Relaxed point defects in MgAl2Ga2ZnTe2Se6 (P2)

Each is one defect in a periodic cell, named by the atoms that it adds and removes. Nearby atoms may have rearranged, and its site needn't be the most stable one. Unless it was free, the lattice is the bulk crystal's, which may come from another functional.

Se in place of one Ga atom (Al8Ga7Mg4Se25Te8Zn4, charge +3), relaxed in r2SCAN+rVV10:
56
Lattice="0.1695 0 11.544 0.0848 10.963 5.772 -11.431 0 5.7425" pbc="T T T"
Al -2.784 0.058 2.891
Se -1.359 1.433 4.232
Se -4.336 3.691 4.316
Te -1.892 6.966 4.86
Al -8.584 2.578 5.699
Al -2.754 2.589 5.785
Ga -5.658 5.055 5.78
Ga -0.018 5.298 5.843
Mg 0.042 10.956 5.803
Te -3.962 6.673 7.001
Se -7.016 3.673 7.188
Se -4.11 1.299 7.283
Se -9.965 1.411 7.256
Se -1.237 3.748 7.252
Se -1.429 9.516 7.305
Zn -8.458 5.218 8.489
Al -8.56 0.046 8.627
Ga -5.489 8.39 8.553
Zn -2.622 5.13 8.745
Al -2.815 0.038 8.83
Se -7.18 1.509 9.924
Se -10.089 4.007 9.981
Te -7.022 6.853 10.003
Se -4.005 9.534 10.031
Se -1.332 1.443 10.054
Se -4.187 3.84 10.162
Te -1.402 6.874 10.288
Al -8.569 2.751 11.408
Mg -11.324 0.008 11.486
Mg -5.592 0.313 11.538
Ga -5.592 5.287 11.537
Mg -5.596 10.892 11.535
Al -2.614 2.76 11.636
Te -9.775 6.884 12.778
Se -7.009 3.836 12.888
Se -9.836 1.433 12.997
Te -4.154 6.868 13.048
Se -7.169 9.51 13.045
Se -3.99 1.519 13.134
Se -1.108 4.014 13.072
Se -1.368 9.53 13.14
Al -8.368 0.02 14.227
Zn -8.579 5.11 14.303
Ga -11.302 8.249 14.415
Se 0.201 8.243 14.403
Ga -5.673 8.394 14.534
Zn -2.716 5.246 14.565
Se -7.049 1.293 15.747
Se -9.965 3.728 15.797
Se -9.758 9.535 15.776
Se -4.125 9.597 15.946
Te -7.193 6.633 16.039
Ga -11.155 5.291 17.224
Te -9.243 6.929 18.169
Se -6.874 9.572 18.672
Se -9.678 9.524 21.449

Se in place of one Ga atom (Al8Ga7Mg4Se25Te8Zn4, charge +1), loosely relaxed in r2SCAN+rVV10:
56
Lattice="0.1695 0 11.544 0.0848 10.963 5.772 -11.431 0 5.7425" pbc="T T T"
Al -2.825 0.014 2.879
Se -1.424 1.434 4.213
Se -4.307 3.827 4.294
Te -1.569 6.913 4.548
Al -8.55 2.636 5.738
Al -2.799 2.645 5.748
Mg -11.42 0.017 5.753
Mg 0.04 0.015 5.77
Ga -5.66 5.216 5.76
Te -4.027 6.807 7.025
Se -7.034 3.811 7.188
Se -1.284 3.822 7.205
Se -9.915 1.427 7.286
Se -4.201 1.464 7.289
Se -1.403 9.528 7.283
Al -8.528 0.009 8.639
Al -2.829 0.029 8.631
Zn -8.49 5.208 8.643
Ga -5.568 8.265 8.607
Zn -2.738 5.202 8.681
Se -7.137 1.436 9.979
Se -1.347 1.371 9.982
Se -4.076 9.532 10.027
Se -4.218 3.811 10.111
Se -10.037 3.854 10.055
Te -7.109 6.839 10.163
Te -1.407 6.856 10.242
Se -9.627 9.547 10.19
Mg -5.593 0.093 11.534
Al -8.515 2.651 11.507
Al -2.664 2.656 11.537
Ga -5.587 5.238 11.536
Mg -5.591 10.961 11.539
Ga -11.344 5.262 11.555
Te -9.748 6.866 12.818
Se -6.983 3.818 12.94
Te -4.062 6.859 12.881
Se -1.589 9.557 12.865
Se -1.161 3.868 12.996
Se -7.114 9.517 13.04
Se -9.827 1.364 13.062
Se -4.033 1.44 13.074
Al -8.36 0.011 14.407
Zn -8.456 5.194 14.39
Zn -2.676 5.245 14.411
Ga -11.297 8.25 14.408
Ga -5.6 8.272 14.462
Se -6.982 1.429 15.758
Se -9.921 3.801 15.84
Se -9.782 9.545 15.798
Se -4.055 9.561 15.82
Te -7.132 6.789 16.024
Ga -11.242 5.263 17.268
Te -9.549 6.882 18.504
Se -6.957 9.535 18.784
Se -11.203 8.372 20.174

Se in place of one Ga atom (Al8Ga7Mg4Se25Te8Zn4, charge +2, atomic moments summing to 0.6 μB), relaxed in r2SCAN+rVV10:
56
Lattice="0.1695 0 11.544 0.0848 10.963 5.772 -11.431 0 5.7425" pbc="T T T"
Mg -0.015 -0.001 0.017
Al -2.803 0.03 2.885
Se -1.396 1.426 4.231
Se -4.319 3.778 4.303
Te -1.702 6.967 4.673
Al -8.568 2.615 5.721
Mg 0.076 0.006 5.76
Al -2.778 2.628 5.766
Ga -5.66 5.147 5.779
Ga 0.041 5.286 5.814
Te -3.993 6.75 7.013
Se -7.032 3.752 7.194
Se -1.26 3.797 7.224
Se -9.937 1.412 7.265
Se -4.158 1.391 7.287
Se -1.418 9.515 7.289
Al -8.545 0.025 8.636
Zn -8.49 5.223 8.572
Ga -5.525 8.307 8.58
Al -2.826 0.033 8.73
Zn -2.686 5.173 8.71
Se -1.337 1.405 10.013
Se -7.158 1.473 9.95
Se -10.065 3.921 10.017
Se -9.73 9.523 10.048
Se -4.041 9.532 10.031
Se -4.203 3.821 10.133
Te -7.078 6.846 10.094
Te -1.404 6.864 10.266
Mg -5.591 0.202 11.536
Al -8.541 2.698 11.459
Ga -5.593 5.254 11.533
Mg -5.593 10.929 11.537
Al -2.639 2.706 11.585
Te -9.759 6.87 12.804
Se -6.996 3.823 12.919
Se -9.832 1.396 13.034
Se -1.129 3.934 13.03
Te -4.109 6.864 12.956
Se -7.14 9.515 13.043
Se -1.488 9.528 12.999
Se -4.009 1.48 13.106
Al -8.359 0.012 14.316
Zn -8.508 5.155 14.359
Ga -11.301 8.247 14.411
Se 0.211 8.288 14.413
Zn -2.683 5.254 14.476
Ga -5.644 8.321 14.504
Se -7.016 1.365 15.755
Se -9.945 3.766 15.817
Se -9.768 9.532 15.79
Se -4.091 9.574 15.88
Te -7.168 6.717 16.044
Ga -11.197 5.279 17.249
Te -9.412 6.929 18.347
Se -6.91 9.548 18.73

Se in place of one Al atom (Al7Ga8Mg4Se25Te8Zn4, charge +1), relaxed in r2SCAN+rVV10:
56
Lattice="0.1695 0 11.544 0.0848 10.963 5.772 -11.431 0 5.7425" pbc="T T T"
Se -1.409 1.411 4.225
Se -4.328 3.802 4.314
Te -1.505 6.853 4.455
Mg -5.666 0.02 5.749
Mg 0.056 0.023 5.802
Al -2.791 2.644 5.751
Ga -5.653 5.245 5.761
Ga 0.062 5.266 5.78
Te -4.084 6.859 7.058
Se -1.285 3.822 7.203
Se -7.069 3.857 7.176
Se -4.163 1.417 7.286
Se -10.107 1.63 7.258
Se -1.381 9.534 7.284
Al -2.771 0.001 8.635
Zn -2.779 5.208 8.621
Zn -8.51 5.281 8.622
Ga 0.099 8.18 8.634
Ga -5.606 8.25 8.646
Al -2.733 10.961 8.661
Se -1.37 1.423 9.965
Se -6.983 1.562 10.009
Se -9.869 9.548 10.022
Se -4.085 9.539 10.035
Se -4.268 3.826 10.103
Se -9.986 3.87 10.072
Te -1.441 6.837 10.22
Te -7.158 6.881 10.225
Mg 0.138 0.047 11.512
Al -2.711 2.646 11.519
Al -8.472 2.724 11.536
Ga 0.167 5.277 11.53
Mg -5.568 0.014 11.576
Ga -5.589 5.276 11.552
Te -3.953 6.833 12.822
Te -9.757 6.857 12.806
Se -9.795 1.405 13.02
Se -6.936 3.844 12.985
Se -1.185 3.832 12.952
Se -7.018 9.337 12.955
Se -1.349 9.514 13.046
Se -4.038 1.416 13.081
Al -8.428 0.002 14.416
Zn -2.66 5.202 14.44
Zn -8.422 5.252 14.407
Ga -5.47 8.163 14.448
Ga 0.196 8.256 14.44
Se -8.435 10.959 14.415
Se -7.065 1.407 15.806
Se -9.942 3.861 15.796
Se -4.024 9.547 15.806
Se -9.761 9.386 15.907
Te -7.061 6.835 15.994
Al -8.432 2.719 17.265
Te -9.693 6.908 18.568
Se -6.997 9.527 18.818

Te in place of one Mg atom (Al8Ga8Mg3Se24Te9Zn4, charge +2), relaxed in r2SCAN+rVV10:
56
Lattice="0.1695 0 11.544 0.0848 10.963 5.772 -11.431 0 5.7425" pbc="T T T"
Al -2.874 0.071 2.906
Se -1.417 1.431 4.212
Se -4.346 3.817 4.298
Te -1.529 6.824 4.485
Al -8.493 2.743 5.726
Al -2.813 2.659 5.738
Ga -5.649 5.281 5.732
Mg 0.071 0.028 5.782
Ga 0.078 5.236 5.784
Te -4.076 6.884 7.062
Se -1.308 3.825 7.205
Se -6.998 3.866 7.208
Se -4.189 1.418 7.259
Se -1.423 9.455 7.297
Se -9.789 1.546 7.457
Zn -8.504 5.24 8.644
Zn -2.769 5.242 8.642
Ga -5.636 8.248 8.627
Se -1.494 1.569 9.831
Se -7.076 1.437 10.001
Se -9.768 9.393 10.007
Se -4.076 9.527 9.999
Se -9.986 3.826 10.079
Se -4.298 3.876 10.055
Te -7.185 6.887 10.202
Te -1.42 6.868 10.225
Mg -5.596 0.004 11.53
Al -8.465 2.659 11.532
Al -2.789 2.752 11.522
Ga 0.167 5.269 11.544
Mg -5.596 10.948 11.522
Ga -5.615 5.295 11.551
Te -9.721 6.824 12.794
Te -3.994 6.865 12.829
Se -4.062 1.418 13.034
Se -6.941 3.829 12.967
Se -1.209 3.832 12.954
Se -7.093 9.492 13.024
Se -9.835 1.417 13.071
Se -1.319 9.524 13.059
Al -8.395 0.035 14.377
Zn -8.406 5.208 14.414
Zn -2.697 5.217 14.421
Ga 0.145 8.144 14.403
Ga -5.536 8.223 14.416
Al -2.764 10.921 14.354
Ga -11.189 8.143 14.453
Al -8.324 10.903 14.488
Se -7.032 1.404 15.78
Se -9.765 9.539 15.812
Se -4.014 9.519 15.814
Se -9.922 3.817 15.854
Te -7.086 6.851 15.982
Te -11.243 0.121 17.307
Te -9.662 6.86 18.583
Se -7.027 9.511 18.796

Te in place of one Mg atom (Al8Ga8Mg3Se24Te9Zn4, charge +1, atomic moments summing to 0.6 μB), relaxed in r2SCAN+rVV10:
56
Lattice="0.1695 0 11.544 0.0848 10.963 5.772 -11.431 0 5.7425" pbc="T T T"
Se -1.424 1.417 4.224
Se -4.353 3.822 4.304
Te -1.527 6.83 4.473
Al -2.819 2.646 5.732
Mg 0.08 0.034 5.778
Al -8.497 2.717 5.791
Ga -5.639 5.29 5.757
Ga 0.074 5.252 5.789
Te -4.053 6.879 7.071
Se -4.211 1.405 7.242
Se -1.313 3.828 7.186
Se -6.979 3.877 7.225
Se -1.427 9.5 7.259
Se -9.78 1.531 7.498
Zn -8.507 5.234 8.65
Ga -5.61 8.232 8.645
Zn -2.768 5.225 8.657
Ga 0.119 8.247 8.658
Al -2.733 10.958 8.657
Se -1.587 1.587 9.797
Se -9.725 9.364 9.945
Se -7.075 1.419 10.036
Se -4.088 9.524 10.025
Se -9.986 3.83 10.094
Se -4.309 3.866 10.082
Te -7.189 6.882 10.212
Te -1.426 6.855 10.227
Mg -5.556 0.008 11.543
Al -8.464 2.661 11.548
Al -2.808 2.71 11.547
Ga 0.14 5.261 11.544
Mg -5.614 10.93 11.52
Ga -5.62 5.296 11.555
Te -9.771 6.843 12.837
Te -4.001 6.865 12.839
Se -6.951 3.84 12.983
Se -1.218 3.813 12.961
Se -9.824 1.404 13.084
Se -4.066 1.403 13.087
Se -7.106 9.495 13.051
Se -1.323 9.534 13.05
Zn -8.425 5.228 14.42
Zn -2.694 5.211 14.423
Ga 0.134 8.146 14.388
Ga -5.561 8.204 14.424
Al -2.788 10.915 14.353
Al -8.351 10.898 14.522
Se -7.051 1.391 15.798
Se -9.786 9.51 15.825
Se -4.027 9.499 15.802
Se -9.899 3.829 15.893
Te -7.096 6.844 16.007
Te -10.943 0.381 16.948
Te -9.679 6.84 18.584
Se -6.973 9.495 18.776
Al -8.278 10.961 20.125

Te in place of one Zn atom (Al8Ga8Mg4Se24Te9Zn3, charge +2), relaxed in r2SCAN+rVV10:
56
Lattice="0.1695 0 11.544 0.0848 10.963 5.772 -11.431 0 5.7425" pbc="T T T"
Se -1.439 1.388 4.22
Se -4.238 3.824 4.197
Te -1.525 6.864 4.442
Al -8.471 2.592 5.649
Mg -5.659 0.001 5.747
Al -2.8 2.651 5.736
Mg 0.051 0.018 5.789
Ga -0.072 5.343 5.967
Se -6.731 3.716 6.93
Te -4.042 6.873 7.062
Se -4.142 1.392 7.27
Se -9.837 1.483 7.273
Se -1.385 3.833 7.29
Se -1.389 9.544 7.263
Ga -5.6 8.307 8.535
Al -8.507 0.012 8.638
Te -8.539 5.051 8.609
Al -2.76 10.955 8.629
Al -2.751 0.009 8.657
Zn -2.816 5.249 8.723
Se -1.338 1.425 9.984
Se -7.158 1.482 9.99
Se -4.1 9.5 10.009
Se -4.277 3.813 10.107
Se -9.833 9.531 10.078
Se -10.264 3.732 10.35
Te -7.156 6.909 10.26
Te -1.387 6.878 10.254
Mg -5.608 0.07 11.511
Al -2.705 2.635 11.52
Ga 0.155 5.197 11.473
Al -8.521 2.59 11.617
Ga -5.563 5.192 11.616
Te -9.774 6.878 12.847
Te -4.015 6.896 12.798
Se -6.989 3.818 12.99
Se -1.16 3.817 12.955
Se -7.092 9.521 13.018
Se -9.874 1.366 13.128
Se -4.063 1.417 13.062
Se -1.337 9.5 13.061
Zn -2.609 5.249 14.341
Zn -8.425 5.255 14.41
Ga -11.302 8.288 14.411
Ga -5.535 8.28 14.414
Ga 0.183 8.328 14.526
Se -6.959 1.357 15.675
Se -9.857 3.818 15.831
Se -9.77 9.551 15.815
Se -4.035 9.568 15.807
Te -7.063 6.866 15.969
Ga -5.342 5.325 17.112
Mg -11.253 0.083 17.313
Te -9.711 6.964 18.518
Se -7.034 9.512 18.746
Al -8.342 10.92 20.184

Te in place of one Ga atom (Al8Ga7Mg4Se24Te9Zn4, charge +3), relaxed in r2SCAN+rVV10:
56
Lattice="0.1695 0 11.544 0.0848 10.963 5.772 -11.431 0 5.7425" pbc="T T T"
Mg -0.055 0.027 0.058
Al -2.797 0.044 2.893
Se -1.375 1.435 4.228
Se -4.329 3.714 4.316
Te -1.889 6.944 4.86
Al -8.583 2.601 5.705
Al -2.759 2.601 5.783
Ga -5.66 5.072 5.785
Ga 0 5.28 5.856
Te -4.016 6.685 7.052
Se -7.027 3.698 7.193
Se -4.126 1.334 7.288
Se -9.949 1.424 7.267
Se -1.247 3.756 7.259
Se -1.437 9.511 7.297
Zn -8.444 5.226 8.526
Al -8.549 0.036 8.624
Ga -5.527 8.367 8.586
Ga 0.124 8.253 8.668
Al -2.829 0.051 8.811
Zn -2.646 5.138 8.75
Se -7.167 1.492 9.925
Se -1.338 1.443 10.047
Se -10.087 3.992 9.983
Se -4.023 9.531 10.037
Te -7.067 6.865 10.062
Se -4.2 3.829 10.155
Te -1.395 6.873 10.28
Al -8.556 2.74 11.404
Mg -11.312 0.029 11.469
Mg -5.589 0.273 11.536
Ga -5.597 5.277 11.53
Mg -5.595 10.91 11.536
Al -2.63 2.75 11.627
Te -9.779 6.883 12.786
Se -6.999 3.822 12.884
Se -9.827 1.438 12.998
Te -4.122 6.869 12.991
Se -7.157 9.508 13.037
Se -3.998 1.504 13.128
Se -1.111 3.995 13.061
Se -1.41 9.557 13.077
Al -8.345 0.052 14.245
Zn -8.555 5.11 14.294
Zn -2.727 5.245 14.523
Ga -5.647 8.366 14.499
Se -7.026 1.34 15.752
Se -9.96 3.737 15.787
Se -9.756 9.531 15.775
Se -4.113 9.581 15.921
Te -7.152 6.635 15.997
Ga -11.168 5.278 17.214
Te -9.239 6.92 18.159
Se -6.894 9.567 18.692
Te -11.21 8.101 20.167
Se -9.609 9.594 21.534

Te in place of one Ga atom (Al8Ga7Mg4Se24Te9Zn4, charge +1), relaxed in r2SCAN+rVV10:
56
Lattice="0.1695 0 11.544 0.0848 10.963 5.772 -11.431 0 5.7425" pbc="T T T"
Al -2.84 0.005 2.874
Se -1.449 1.459 4.186
Se -4.317 3.839 4.29
Te -1.598 6.85 4.573
Mg 0.018 0.049 5.738
Al -8.532 2.645 5.742
Al -2.816 2.654 5.742
Mg -5.676 0.01 5.769
Mg -11.403 0.062 5.794
Ga -5.66 5.236 5.759
Te -4.053 6.826 7.051
Se -7.024 3.825 7.188
Se -1.295 3.81 7.211
Se -9.889 1.463 7.319
Se -4.24 1.514 7.291
Se -1.398 9.533 7.277
Al -8.515 0.004 8.647
Al -2.865 0.052 8.592
Ga -5.605 8.258 8.624
Zn -8.478 5.179 8.668
Zn -2.753 5.201 8.677
Se -1.354 1.345 9.97
Se -7.123 1.421 9.992
Se -4.095 9.528 10.024
Se -10.032 3.827 10.074
Se -4.226 3.803 10.102
Te -7.131 6.828 10.187
Te -1.402 6.846 10.231
Se -9.513 9.63 10.329
Mg -5.596 0.047 11.537
Al -8.506 2.625 11.522
Al -2.678 2.632 11.518
Ga -5.588 5.227 11.534
Ga -11.331 5.235 11.573
Se -1.701 9.619 12.748
Te -9.75 6.859 12.826
Se -6.975 3.806 12.942
Te -4.045 6.846 12.857
Se -1.17 3.84 12.976
Se -7.1 9.514 13.044
Se -9.824 1.336 13.075
Se -4.046 1.423 13.059
Zn -8.434 5.193 14.387
Zn -2.682 5.222 14.39
Ga -11.298 8.252 14.407
Ga -5.569 8.264 14.444
Al -8.325 0.042 14.457
Se -6.931 1.486 15.757
Se -9.906 3.787 15.824
Se -9.789 9.549 15.804
Se -4.031 9.554 15.806
Te -7.107 6.803 15.997
Ga -11.255 5.226 17.24
Te -9.52 6.803 18.47
Se -6.991 9.53 18.804
Te -11.19 8.449 20.165

Te in place of one Ga atom (Al8Ga7Mg4Se24Te9Zn4, charge +2, atomic moments summing to 0.6 μB), relaxed in r2SCAN+rVV10:
56
Lattice="0.1695 0 11.544 0.0848 10.963 5.772 -11.431 0 5.7425" pbc="T T T"
Mg -0.019 0.047 0.054
Al -2.82 0.021 2.884
Se -1.414 1.441 4.211
Se -4.325 3.788 4.308
Te -1.722 6.891 4.692
Mg 0.073 0.039 5.732
Al -8.556 2.624 5.726
Al -2.788 2.632 5.762
Ga -5.658 5.168 5.784
Ga 0.059 5.25 5.839
Te -4.03 6.761 7.06
Se -7.022 3.76 7.191
Se -1.271 3.784 7.235
Se -9.919 1.438 7.291
Se -4.193 1.442 7.294
Se -1.417 9.517 7.288
Al -8.533 0.019 8.638
Zn -8.461 5.207 8.592
Ga -5.557 8.287 8.617
Al -2.856 0.062 8.703
Zn -2.698 5.176 8.714
Ga 0.126 8.242 8.667
Se -1.346 1.397 10.004
Se -7.139 1.453 9.957
Se -10.054 3.906 10.024
Se -4.057 9.533 10.04
Se -4.211 3.817 10.129
Te -7.114 6.847 10.139
Se -9.635 9.623 10.164
Te -1.402 6.861 10.268
Mg -5.59 0.154 11.539
Al -8.529 2.677 11.46
Ga -5.599 5.247 11.531
Mg -5.593 10.951 11.541
Al -2.654 2.689 11.573
Te -9.761 6.867 12.805
Se -6.992 3.812 12.915
Te -4.086 6.857 12.918
Se -1.576 9.597 12.9
Se -9.827 1.391 13.038
Se -1.138 3.914 13.015
Se -7.133 9.516 13.034
Se -4.023 1.465 13.098
Al -8.328 0.055 14.346
Zn -8.492 5.154 14.349
Zn -2.705 5.231 14.444
Ga -5.622 8.306 14.469
Se -6.972 1.424 15.753
Se -9.932 3.753 15.802
Se -9.774 9.534 15.788
Se -4.076 9.562 15.853
Te -7.133 6.721 16
Ga -11.21 5.246 17.224
Te -9.379 6.867 18.309
Se -6.93 9.543 18.763
Te -11.204 8.269 20.16

Te in place of one Al atom (Al7Ga8Mg4Se24Te9Zn4, charge +1), relaxed in r2SCAN+rVV10:
56
Lattice="0.1695 0 11.544 0.0848 10.963 5.772 -11.431 0 5.7425" pbc="T T T"
Se -1.41 1.415 4.227
Se -4.338 3.797 4.314
Te -1.505 6.839 4.46
Mg -5.63 0.016 5.72
Al -2.794 2.65 5.75
Mg 0.027 0.035 5.831
Ga -5.659 5.24 5.763
Ga 0.07 5.262 5.784
Te -4.08 6.85 7.053
Se -10.197 1.709 7.174
Se -7.088 3.834 7.151
Se -1.283 3.819 7.203
Se -4.166 1.42 7.284
Se -1.384 9.535 7.273
Te -8.511 0.023 8.612
Al -2.778 0.002 8.637
Zn -8.508 5.24 8.633
Zn -2.777 5.204 8.617
Ga -5.61 8.228 8.644
Ga 0.07 8.16 8.63
Al -2.725 10.961 8.654
Se -1.381 1.44 9.947
Se -9.873 9.538 10.023
Se -4.073 9.524 10.013
Se -6.901 1.637 10.105
Se -9.97 3.844 10.105
Se -4.264 3.837 10.102
Te -7.162 6.849 10.213
Te -1.467 6.834 10.217
Mg 0.109 0.045 11.474
Al -2.715 2.655 11.515
Ga 0.153 5.281 11.52
Mg -5.547 0.004 11.614
Al -8.447 2.749 11.596
Ga -5.579 5.282 11.561
Te -3.924 6.824 12.824
Te -9.761 6.887 12.787
Se -1.198 3.841 12.947
Se -6.916 9.264 12.887
Se -9.792 1.4 13.032
Se -6.92 3.884 13.034
Se -4.029 1.429 13.093
Se -1.356 9.503 13.06
Zn -2.663 5.192 14.444
Zn -8.423 5.31 14.403
Ga 0.197 8.237 14.442
Ga -5.429 8.138 14.455
Se -7.071 1.393 15.809
Se -9.952 3.903 15.752
Se -4.017 9.551 15.816
Te -7.053 6.859 16.008
Se -9.848 9.344 15.963
Al -8.459 2.742 17.213
Te -9.691 6.868 18.586
Se -6.999 9.516 18.823
Al -8.346 10.953 20.191

Mg in place of one Se atom (Al8Ga8Mg5Se23Te8Zn4, charge +2), relaxed in r2SCAN+rVV10:
56
Lattice="0.1695 0 11.544 0.0848 10.963 5.772 -11.431 0 5.7425" pbc="T T T"
Se -1.439 1.369 4.19
Se -4.359 3.777 4.251
Te -1.576 6.892 4.484
Al -2.793 2.676 5.64
Al -8.255 2.796 5.634
Mg 0.075 0.029 5.771
Ga -6.082 4.734 5.792
Ga -0.034 5.3 5.832
Te -4.373 6.53 6.937
Se -4.175 1.307 7.153
Se -9.649 1.613 7.226
Se -1.341 3.794 7.201
Se -1.328 9.631 7.179
Mg -5.763 3.038 8.261
Zn -2.694 5.359 8.546
Ga -5.659 8.204 8.454
Al -8.499 0.01 8.574
Al -2.751 10.957 8.565
Zn -9.012 5.642 9.057
Se -4.073 9.413 9.849
Se -1.375 1.476 9.947
Se -7.116 1.505 9.951
Se -10.146 3.827 10.098
Se -4.2 4.003 10.118
Te -1.371 6.903 10.177
Te -7.149 6.953 10.211
Mg -5.618 10.75 11.391
Al -2.707 2.645 11.527
Al -8.529 2.761 11.524
Ga 0.168 5.258 11.513
Mg -5.588 0.056 11.551
Ga -5.647 5.366 11.609
Te -9.8 6.886 12.769
Te -3.989 6.914 12.838
Se -6.982 3.875 12.948
Se -1.218 3.862 12.95
Se -9.812 1.439 13.022
Se -4.081 1.458 13.047
Se -1.366 9.55 13.044
Se -7.056 9.472 13.097
Ga -11.285 8.333 14.343
Al -8.421 0.012 14.368
Zn -8.496 5.292 14.358
Zn -2.703 5.253 14.429
Ga -5.547 8.153 14.517
Ga 0.153 8.302 14.481
Al -2.678 10.93 14.485
Se -6.9 1.364 15.669
Se -9.748 9.588 15.762
Se -9.824 3.836 15.865
Se -4.049 9.545 15.854
Te -7.133 6.726 16.041
Mg -11.161 0.23 17.284
Te -9.73 6.93 18.576
Se -7.061 9.534 18.696
Se -9.707 9.615 21.556

Mg in place of one Se atom (Al8Ga8Mg5Se23Te8Zn4, charge +4), loosely relaxed in r2SCAN+rVV10:
56
Lattice="0.1695 0 11.544 0.0848 10.963 5.772 -11.431 0 5.7425" pbc="T T T"
Al -2.922 0.013 2.828
Se -1.491 1.442 4.122
Se -4.379 3.833 4.25
Mg -5.557 0.055 5.743
Mg 0.02 0.123 5.695
Al -2.817 2.688 5.679
Ga -5.701 5.261 5.719
Te -4.014 6.85 6.897
Se -7.057 3.793 7.129
Se -1.306 3.896 7.115
Se -1.509 9.486 7.216
Se -9.893 1.397 7.276
Se -4.142 1.479 7.272
Ga -5.523 8.284 8.461
Al -2.767 0.019 8.581
Zn -8.543 5.031 8.625
Zn -2.795 5.273 8.608
Al -8.556 0.041 8.729
Ga 0.03 8.354 8.707
Se -1.388 1.497 9.901
Se -7.084 1.421 9.995
Se -4.362 3.895 9.988
Te -7.07 6.775 9.973
Se -4.119 9.508 9.98
Se -9.971 3.704 10.103
Te -1.492 6.904 10.228
Mg -8.591 8.715 11.276
Al -2.869 2.667 11.402
Ga -11.335 5.195 11.413
Ga 0.014 5.218 11.448
Al -8.414 2.635 11.561
Ga -5.569 5.269 11.587
Mg -0.291 0.476 11.912
Te -4.024 6.936 12.831
Se -1.293 3.754 12.864
Te -9.907 6.85 12.873
Se -4.141 1.398 12.99
Se -6.941 3.862 13.003
Se -9.871 1.451 13.084
Se -7.017 9.642 13.102
Se -1.155 9.592 13.128
Al -8.309 0.079 14.153
Zn -2.805 5.122 14.266
Zn -8.369 5.254 14.423
Ga -5.568 8.155 14.519
Te -0.792 6.773 15.364
Se -3.973 9.501 15.75
Se -7.163 1.213 15.832
Se -9.947 3.891 15.805
Se -9.81 9.536 15.83
Te -7.211 6.869 16.084
Al -8.458 2.681 17.25
Mg -5.507 10.907 17.235
Se -7.088 9.403 18.687
Te -10.184 6.703 19.121
Ga -10.718 9.285 20.451

Mg in place of one Se atom (Al8Ga8Mg5Se23Te8Zn4, charge -2), relaxed in r2SCAN+rVV10:
56
Lattice="0.1695 0 11.544 0.0848 10.963 5.772 -11.431 0 5.7425" pbc="T T T"
Al -2.846 0.038 2.864
Se -1.423 1.431 4.204
Te -1.511 6.881 4.42
Al -2.817 2.748 5.643
Mg 0.049 0.02 5.738
Mg -5.833 0.088 5.691
Ga 0.027 5.279 5.809
Al -8.174 2.564 6.024
Ga -5.731 4.946 6.087
Te -4.047 7.028 7.014
Se -4.197 1.463 7.207
Se -1.396 3.877 7.215
Se -9.972 1.325 7.252
Se -1.398 9.553 7.292
Mg -6.373 3.158 8.002
Al -2.797 0.026 8.604
Zn -8.162 4.985 8.586
Zn -2.816 5.396 8.584
Ga -5.6 8.263 8.64
Ga 0.125 8.251 8.681
Se -1.396 1.444 9.934
Se -7.19 1.402 9.991
Se -4.311 3.951 10.044
Se -4.12 9.631 10.036
Se -10.054 3.938 10.096
Te -7.223 7.036 10.248
Te -1.337 6.795 10.261
Mg -5.622 0.006 11.54
Mg 0.13 0.034 11.497
Al -2.752 2.696 11.452
Al -8.563 2.757 11.49
Ga -5.686 5.41 11.524
Te -4 6.896 12.826
Se -1.201 3.83 12.87
Se -6.986 3.88 12.902
Te -9.777 6.842 12.866
Se -9.873 1.427 12.99
Se -4.065 1.429 12.994
Se -1.38 9.543 13.002
Se -7.078 9.544 13.091
Zn -2.621 5.227 14.36
Al -8.524 10.928 14.379
Zn -8.415 5.226 14.497
Ga -5.58 8.175 14.472
Se -7.06 1.367 15.57
Se -4.087 3.881 15.738
Se -9.772 9.494 15.839
Se -4.046 9.594 15.766
Se -9.669 3.739 16.021
Te -6.99 6.729 16.071
Ga -11.109 5.206 17.271
Te -9.611 6.76 18.687
Se -7.022 9.477 18.737
Ga -11.213 8.213 20.108
Al -8.37 10.946 20.071
Se -9.744 9.569 21.485

Mg in place of one Se atom (Al8Ga8Mg5Se23Te8Zn4, charge -4), loosely relaxed in r2SCAN+rVV10:
56
Lattice="0.1695 0 11.544 0.0848 10.963 5.772 -11.431 0 5.7425" pbc="T T T"
Al -2.863 0.036 2.889
Se -1.492 1.351 4.362
Se -4.415 3.785 4.395
Te -1.74 6.596 4.473
Ga -0.07 5.141 5.706
Al -2.916 2.607 5.832
Se -10.044 1.562 7.04
Se -7.251 4.038 7.079
Te -4.1 6.865 7.085
Se -1.339 3.746 7.235
Se -1.4 9.671 7.227
Se -4.272 1.384 7.37
Al -8.778 0.047 8.385
Zn -8.714 5.354 8.604
Ga 0.004 8.24 8.573
Ga -5.589 8.321 8.601
Zn -2.724 5.261 8.693
Al -2.785 0.077 8.79
Se -7.199 1.288 9.793
Se -1.256 1.522 9.947
Se -4.176 3.736 10.044
Se -10.043 3.776 10.02
Se -4.106 9.566 10.072
Te -6.999 6.735 10.151
Te -1.334 6.84 10.216
Mg -9.146 8.705 10.482
Al -8.506 2.532 11.388
Mg -5.537 0.123 11.5
Ga -5.426 5.174 11.548
Al -2.569 2.697 11.559
Mg 0.078 10.788 11.646
Mg -5.724 10.857 11.668
Se -7.732 9.543 12.597
Te -9.897 6.777 12.688
Se -6.967 3.756 12.776
Se -9.753 1.218 12.926
Se -1.083 3.832 12.928
Te -3.892 6.664 12.864
Se -4.02 1.513 13.076
Se -1.434 9.513 13.262
Ga -5.306 8.777 14.071
Zn -2.667 4.939 14.338
Zn -8.273 5.221 14.338
Ga -0.132 8.731 15.3
Se -9.783 3.702 15.44
Te -6.979 7.007 15.727
Se -9.888 9.565 15.662
Se -6.826 1.483 15.766
Se -3.772 9.639 16.117
Al -8.38 2.721 17.057
Ga -5.601 5.414 17.218
Ga -10.639 5.465 17.368
Se -6.871 9.689 18.841
Te -9.716 7.548 19.448
Al -8.374 10.927 20.456
Mg -11.042 10.875 22.74
